Relaxed crystal structures

InTeS (P21/c), relaxed in r2SCAN+rVV10:
{"group": "P2_1/c", "cell": {"a": 7.084, "b": 5.665, "c": 8.256, "beta": 90.53}, "sites": [["In", "4e", 0.1486, 0.1935, 0.3741], ["Te", "4e", 0.4785, 0.684, 0.6165], ["S", "4e", 0.0533, 0.7498, 0.8772]]}

Bi3InTe6 (Cm), relaxed in r2SCAN+rVV10:
{"group": "Cm", "cell": {"a": 20.938, "b": 4.355, "c": 7.537, "beta": 96.91}, "sites": [["In", "2a", 0.099, 0, 0.7], ["Bi", "2a", 0.1005, 0.5, 0.1996], ["Bi", "2a", 0.9053, 0, 0.3026], ["Bi", "2a", 0.9053, 0.5, 0.8017], ["Te", "2a", 0.0042, 0, -0.0085], ["Te", "2a", 0.0065, 0.5, 0.5134], ["Te", "2a", 0.179, 0, 0.4032], ["Te", "2a", 0.1747, 0.5, 0.8808], ["Te", "2a", 0.822, 0, 0.6059], ["Te", "2a", 0.8223, 0.5, 0.1109]]}
